Relaxed structures from a DFT study of the bcc Mo(110) / Pnma Ru2Si(010) junction

They can include metastable forms and reference structures, such as a clean host or a free molecule. Learned potentials proposed many of the starting structures, and made any amorphous part.

The stack (55 Mo, 40 Ru and 20 Si atoms), relaxed in r2SCAN under constraints:
115
Lattice="5.2449 0 0 0 14.781 0 0 0 33" pbc="T T F"
Mo 1.43 0.672 6.5
Mo 4.291 2.016 6.5
Mo 1.907 3.359 6.5
Mo 4.768 4.703 6.5
Mo 2.384 6.047 6.5
Mo 0 7.391 6.5
Mo 2.861 8.734 6.5
Mo 0.477 10.078 6.5
Mo 3.338 11.422 6.5
Mo 0.954 12.765 6.5
Mo 3.814 14.109 6.5
Mo 0 0 8.724
Mo 2.861 1.344 8.724
Mo 0.477 2.687 8.724
Mo 3.338 4.031 8.724
Mo 0.954 5.375 8.724
Mo 3.814 6.719 8.724
Mo 1.43 8.062 8.724
Mo 4.291 9.406 8.724
Mo 1.907 10.75 8.724
Mo 4.768 12.094 8.724
Mo 2.384 13.437 8.724
Mo 1.444 0.678 10.948
Mo 4.758 4.701 10.945
Mo 2.847 8.733 10.944
Mo 3.346 11.418 10.946
Mo 0.969 12.765 10.942
Mo 3.83 14.107 10.947
Mo 4.3 2.012 10.961
Mo 1.909 3.365 10.955
Mo 2.367 6.049 10.96
Mo 5.225 7.39 10.95
Mo 0.473 10.075 10.953
Mo 0.087 0.01 13.173
Mo 2.92 1.352 13.165
Mo 0.483 2.696 13.184
Mo 3.309 4.024 13.178
Mo 0.897 5.375 13.176
Mo 3.751 6.712 13.166
Mo 1.379 8.065 13.175
Mo 4.266 9.412 13.181
Mo 1.903 10.741 13.173
Mo 4.802 12.1 13.157
Mo 2.448 13.448 13.153
Mo 1.604 0.753 15.383
Mo 1.907 3.421 15.382
Mo 4.611 4.664 15.398
Mo 2.209 6.087 15.409
Mo 5.088 7.346 15.363
Mo 2.805 8.74 15.394
Mo 0.439 10.072 15.413
Mo 3.411 11.454 15.397
Mo 1.075 12.8 15.36
Mo 3.942 14.092 15.377
Mo 4.382 1.951 15.45
Ru 0.457 5.052 17.548
Ru 1.252 7.778 17.499
Ru 5.12 12.242 17.496
Ru 2.543 12.851 17.539
Ru 0.655 0.123 17.574
Si 3.447 0.354 17.649
Ru 3.745 2.959 17.634
Si 1.147 2.578 17.651
Ru 3.03 5.428 17.695
Si 3.913 7.747 17.709
Ru 3.447 10.141 17.664
Si 1.062 10.187 17.821
Ru 2.511 1.261 19.592
Ru 5.167 1.813 19.649
Ru 1.799 3.896 19.642
Si 1.707 6.4 19.624
Ru 4.297 13.893 19.617
Si 4.295 4.13 19.724
Ru 4.52 6.566 19.676
Ru 5.23 9.191 19.687
Ru 1.792 11.362 19.688
Si 4.21 11.422 19.698
Si 1.488 13.786 19.66
Ru 2.627 8.632 19.757
Si 3.671 0.39 21.629
Ru 0.876 0.197 21.671
Si 1.084 2.666 21.656
Ru 3.525 2.861 21.674
Ru 0.147 4.949 21.721
Ru 2.763 5.503 21.662
Ru 0.943 7.564 21.692
Si 3.754 7.775 21.692
Si 1.071 10.076 21.671
Ru 3.519 10.271 21.702
Ru 0.09 12.353 21.688
Ru 2.713 12.911 21.723
Ru 2.594 1.255 23.685
Ru 5.217 1.808 23.685
Ru 1.789 3.864 23.685
Si 4.243 4.098 23.685
Si 1.62 6.355 23.685
Ru 4.412 6.589 23.685
Ru 2.594 8.645 23.685
Ru 5.217 9.198 23.685
Ru 1.789 11.254 23.685
Si 4.243 11.488 23.685
Si 1.62 13.745 23.685
Ru 4.412 13.98 23.685
Ru 0.922 0.169 25.691
Si 3.713 0.403 25.691
Si 1.091 2.66 25.691
Ru 3.544 2.894 25.691
Ru 0.117 4.95 25.691
Ru 2.739 5.503 25.691
Ru 0.922 7.559 25.691
Si 3.713 7.793 25.691
Si 1.091 10.05 25.691
Ru 3.544 10.284 25.691
Ru 0.117 12.34 25.691
Ru 2.739 12.894 25.691

The stack (55 Mo, 40 Ru and 20 Si atoms), relaxed in r2SCAN under constraints:
115
Lattice="5.2449 0 0 0 14.781 0 0 0 33" pbc="T T F"
Mo 1.43 0.672 6.5
Mo 4.291 2.016 6.5
Mo 1.907 3.359 6.5
Mo 4.768 4.703 6.5
Mo 2.384 6.047 6.5
Mo 0 7.391 6.5
Mo 2.861 8.734 6.5
Mo 0.477 10.078 6.5
Mo 3.338 11.422 6.5
Mo 0.954 12.765 6.5
Mo 3.814 14.109 6.5
Mo 0 0 8.724
Mo 2.861 1.344 8.724
Mo 0.477 2.687 8.724
Mo 3.338 4.031 8.724
Mo 0.954 5.375 8.724
Mo 3.814 6.719 8.724
Mo 1.43 8.062 8.724
Mo 4.291 9.406 8.724
Mo 1.907 10.75 8.724
Mo 4.768 12.094 8.724
Mo 2.384 13.437 8.724
Mo 1.417 0.658 10.943
Mo 4.28 2.012 10.944
Mo 1.896 3.356 10.932
Mo 4.764 4.71 10.936
Mo 2.391 6.052 10.94
Mo 0.011 7.399 10.949
Mo 2.876 8.741 10.961
Mo 0.494 10.081 10.961
Mo 3.35 11.419 10.966
Mo 0.954 12.757 10.969
Mo 3.804 14.103 10.952
Mo 0.433 2.675 13.122
Mo 3.3 4.019 13.14
Mo 0.949 5.375 13.144
Mo 5.225 0.001 13.175
Mo 2.824 1.35 13.156
Mo 3.829 6.73 13.169
Mo 1.478 8.068 13.174
Mo 4.347 9.403 13.203
Mo 1.957 10.752 13.207
Mo 4.803 12.104 13.194
Mo 2.388 13.427 13.187
Mo 1.327 0.673 15.33
Mo 4.727 4.674 15.312
Mo 2.457 6.016 15.342
Mo 4.169 2.071 15.391
Mo 1.758 3.293 15.375
Mo 0.082 7.351 15.418
Mo 0.628 10.062 15.402
Mo 3.52 11.49 15.403
Mo 3.718 14.176 15.412
Mo 2.98 8.731 15.466
Mo 0.96 12.763 15.479
Si 2.689 1.431 17.539
Ru 5.194 1.255 17.615
Si 0.168 3.79 17.644
Ru 2.668 4.026 17.568
Ru 4.337 6.107 17.582
Ru 1.626 6.705 17.557
Ru 2.402 11.21 17.581
Ru 4.32 13.351 17.641
Ru 1.733 13.961 17.63
Ru 5.029 8.72 17.67
Si 5.224 11.188 17.678
Si 2.575 8.844 17.901
Ru 1.626 2.366 19.548
Ru 3.45 0.283 19.603
Ru 4.245 2.908 19.605
Ru 0.822 5.044 19.586
Si 3.132 12.569 19.646
Si 0.627 0.09 19.685
Si 3.248 5.152 19.698
Si 0.491 7.482 19.704
Ru 3.32 7.612 19.716
Ru 4.104 10.313 19.688
Ru 0.75 12.378 19.66
Ru 1.462 9.76 19.753
Si 2.686 1.489 21.621
Si 0.068 3.782 21.616
Ru 5.142 1.303 21.667
Ru 2.499 3.953 21.666
Ru 4.337 6.035 21.692
Ru 1.691 6.593 21.705
Ru 5.079 8.671 21.703
Si 2.645 8.888 21.682
Si 0.026 11.168 21.665
Ru 2.488 11.39 21.697
Ru 4.323 13.447 21.664
Ru 1.718 14.004 21.67
Si 0.584 0.066 23.675
Ru 3.375 0.3 23.675
Ru 1.558 2.356 23.675
Ru 4.18 2.909 23.675
Ru 0.753 4.965 23.675
Si 3.207 5.199 23.675
Si 0.584 7.456 23.675
Ru 3.375 7.69 23.675
Ru 1.558 9.746 23.675
Ru 4.18 10.299 23.675
Ru 0.753 12.355 23.675
Si 3.207 12.59 23.675
Ru 5.13 1.27 25.682
Si 2.677 1.504 25.682
Si 0.054 3.761 25.682
Ru 2.508 3.995 25.682
Ru 4.325 6.051 25.682
Ru 1.703 6.604 25.682
Ru 5.13 8.66 25.682
Si 2.677 8.894 25.682
Si 0.054 11.151 25.682
Ru 2.508 11.386 25.682
Ru 4.325 13.442 25.682
Ru 1.703 13.995 25.682

The stack (55 Mo, 40 Ru and 20 Si atoms), relaxed in r2SCAN under constraints:
115
Lattice="5.2449 0 0 0 14.781 0 0 0 33" pbc="T T F"
Mo 1.43 0.672 6.5
Mo 4.291 2.016 6.5
Mo 1.907 3.359 6.5
Mo 4.768 4.703 6.5
Mo 2.384 6.047 6.5
Mo 0 7.391 6.5
Mo 2.861 8.734 6.5
Mo 0.477 10.078 6.5
Mo 3.338 11.422 6.5
Mo 0.954 12.765 6.5
Mo 3.814 14.109 6.5
Mo 0 0 8.724
Mo 2.861 1.344 8.724
Mo 0.477 2.687 8.724
Mo 3.338 4.031 8.724
Mo 0.954 5.375 8.724
Mo 3.814 6.719 8.724
Mo 1.43 8.062 8.724
Mo 4.291 9.406 8.724
Mo 1.907 10.75 8.724
Mo 4.768 12.094 8.724
Mo 2.384 13.437 8.724
Mo 1.445 0.673 10.944
Mo 4.779 4.705 10.945
Mo 2.848 8.728 10.948
Mo 0.461 10.08 10.947
Mo 3.323 11.422 10.941
Mo 0.946 12.769 10.946
Mo 4.312 2.017 10.95
Mo 1.925 3.357 10.96
Mo 2.383 6.042 10.955
Mo 5.237 7.394 10.961
Mo 3.819 14.112 10.953
Mo 2.915 1.34 13.175
Mo 0.542 2.692 13.165
Mo 3.396 4.029 13.176
Mo 0.985 5.379 13.178
Mo 3.81 6.708 13.184
Mo 1.373 8.052 13.165
Mo 4.206 9.394 13.172
Mo 1.845 10.737 13.153
Mo 4.736 12.085 13.156
Mo 2.39 13.444 13.173
Mo 0.027 14.773 13.181
Mo 1.49 0.664 15.394
Mo 4.45 2.059 15.362
Mo 2.086 3.318 15.41
Mo 4.926 4.74 15.397
Mo 2.386 5.984 15.382
Mo 5.157 7.455 15.448
Mo 2.689 8.652 15.383
Mo 0.351 10.094 15.375
Mo 3.218 11.386 15.359
Mo 0.882 12.733 15.397
Mo 3.855 14.115 15.413
Ru 3.045 1.627 17.501
Ru 3.836 4.353 17.548
Ru 1.748 11.331 17.536
Ru 4.415 11.942 17.495
Ru 0.545 6.444 17.632
Si 0.844 9.048 17.648
Ru 3.636 9.279 17.574
Si 0.381 1.655 17.706
Ru 1.263 3.974 17.694
Si 3.142 6.824 17.653
Ru 0.842 14.041 17.665
Si 3.226 13.997 17.82
Si 2.584 3.001 19.625
Ru 2.49 5.505 19.642
Ru 4.369 7.587 19.649
Ru 1.78 8.141 19.592
Ru 5.239 10.289 19.616
Ru 4.305 0.208 19.688
Ru 5.014 2.834 19.673
Si 5.241 5.271 19.722
Si 2.803 10.397 19.66
Si 0.083 12.76 19.697
Ru 2.499 12.82 19.686
Ru 1.664 0.769 19.756
Si 0.621 9.012 21.628
Si 0.536 1.626 21.69
Ru 3.347 1.837 21.691
Ru 1.527 3.898 21.661
Ru 4.143 4.452 21.719
Ru 0.766 6.541 21.674
Si 3.206 6.735 21.656
Ru 3.414 9.204 21.67
Ru 1.578 11.272 21.722
Ru 4.201 11.829 21.688
Ru 0.772 13.911 21.702
Si 3.219 14.106 21.67
Ru 4.319 0.203 23.684
Ru 1.696 0.756 23.684
Ru 5.124 2.812 23.684
Si 2.67 3.046 23.684
Si 0.048 5.303 23.684
Ru 2.501 5.537 23.684
Ru 4.319 7.593 23.684
Ru 1.696 8.146 23.684
Ru 5.124 10.202 23.684
Si 2.67 10.436 23.684
Si 0.048 12.693 23.684
Ru 2.501 12.928 23.684
Si 0.577 1.608 25.69
Ru 3.369 1.842 25.69
Ru 1.551 3.898 25.69
Ru 4.174 4.451 25.69
Ru 0.746 6.507 25.69
Si 3.2 6.741 25.69
Si 0.577 8.998 25.69
Ru 3.369 9.232 25.69
Ru 1.551 11.288 25.69
Ru 4.174 11.841 25.69
Ru 0.746 13.897 25.69
Si 3.2 14.132 25.69

One of the parted halves (55 Mo atoms), relaxed in r2SCAN with the first 22 atoms held:
55
Lattice="5.2449 0 0 0 14.781 0 0 0 33" pbc="T T F"
Mo 1.43 0.672 6.5
Mo 4.291 2.016 6.5
Mo 1.907 3.359 6.5
Mo 4.768 4.703 6.5
Mo 2.384 6.047 6.5
Mo 0 7.391 6.5
Mo 2.861 8.734 6.5
Mo 0.477 10.078 6.5
Mo 3.338 11.422 6.5
Mo 0.954 12.765 6.5
Mo 3.814 14.109 6.5
Mo 0 0 8.724
Mo 2.861 1.344 8.724
Mo 0.477 2.687 8.724
Mo 3.338 4.031 8.724
Mo 0.954 5.375 8.724
Mo 3.814 6.719 8.724
Mo 1.43 8.062 8.724
Mo 4.291 9.406 8.724
Mo 1.907 10.75 8.724
Mo 4.768 12.094 8.724
Mo 2.384 13.437 8.724
Mo 1.43 0.672 10.951
Mo 4.291 2.016 10.951
Mo 1.907 3.359 10.951
Mo 4.768 4.703 10.951
Mo 2.384 6.047 10.951
Mo 0 7.39 10.951
Mo 2.86 8.734 10.951
Mo 0.476 10.078 10.951
Mo 3.337 11.421 10.951
Mo 0.953 12.765 10.951
Mo 3.814 14.109 10.951
Mo 0 0 13.189
Mo 2.861 1.344 13.189
Mo 0.477 2.687 13.189
Mo 3.337 4.031 13.189
Mo 0.953 5.375 13.189
Mo 3.814 6.718 13.189
Mo 1.43 8.062 13.189
Mo 4.291 9.406 13.189
Mo 1.907 10.75 13.189
Mo 4.768 12.094 13.189
Mo 2.384 13.437 13.189
Mo 1.43 0.672 15.304
Mo 4.291 2.016 15.304
Mo 1.906 3.359 15.304
Mo 4.768 4.703 15.304
Mo 2.384 6.047 15.304
Mo -0.001 7.389 15.304
Mo 2.861 8.733 15.304
Mo 0.476 10.077 15.304
Mo 3.336 11.421 15.304
Mo 0.953 12.765 15.304
Mo 3.813 14.109 15.305

One of the parted halves (40 Ru and 20 Si atoms), relaxed in r2SCAN with the first 24 atoms held:
60
Lattice="5.2449 0 0 0 14.781 0 0 0 33" pbc="T T F"
Ru 2.594 1.255 23.685
Ru 5.217 1.808 23.685
Ru 1.789 3.864 23.685
Si 4.243 4.098 23.685
Si 1.62 6.355 23.685
Ru 4.412 6.589 23.685
Ru 2.594 8.645 23.685
Ru 5.217 9.198 23.685
Ru 1.789 11.254 23.685
Si 4.243 11.488 23.685
Si 1.62 13.745 23.685
Ru 4.412 13.98 23.685
Ru 0.922 0.169 25.691
Si 3.713 0.403 25.691
Si 1.091 2.66 25.691
Ru 3.544 2.894 25.691
Ru 0.117 4.95 25.691
Ru 2.739 5.503 25.691
Ru 0.922 7.559 25.691
Si 3.713 7.793 25.691
Si 1.091 10.05 25.691
Ru 3.544 10.284 25.691
Ru 0.117 12.34 25.691
Ru 2.739 12.894 25.691
Ru 0.961 0.309 17.661
Si 3.685 0.294 17.66
Si 1.06 2.768 17.66
Ru 3.581 2.752 17.661
Ru 0.96 7.698 17.662
Si 3.685 7.685 17.66
Ru 3.582 10.143 17.661
Si 1.063 10.157 17.66
Ru 0.067 4.962 17.769
Ru 2.692 5.49 17.77
Ru 0.069 12.353 17.769
Ru 2.692 12.879 17.77
Ru 2.597 1.273 19.708
Ru 5.219 1.788 19.708
Ru 1.798 3.883 19.655
Si 4.214 4.028 19.659
Si 1.59 6.424 19.66
Ru 4.42 6.569 19.656
Ru 2.596 8.664 19.709
Ru 5.219 9.179 19.708
Ru 1.799 11.273 19.655
Si 4.214 11.419 19.66
Si 1.591 13.813 19.659
Ru 4.421 13.96 19.655
Ru 0.905 0.18 21.693
Si 3.7 0.391 21.677
Si 1.077 2.67 21.677
Ru 3.527 2.882 21.693
Ru 0.112 4.947 21.67
Ru 2.735 5.506 21.669
Ru 0.905 7.57 21.693
Si 3.7 7.782 21.677
Si 1.077 10.061 21.677
Ru 3.527 10.272 21.693
Ru 0.112 12.337 21.67
Ru 2.735 12.896 21.669
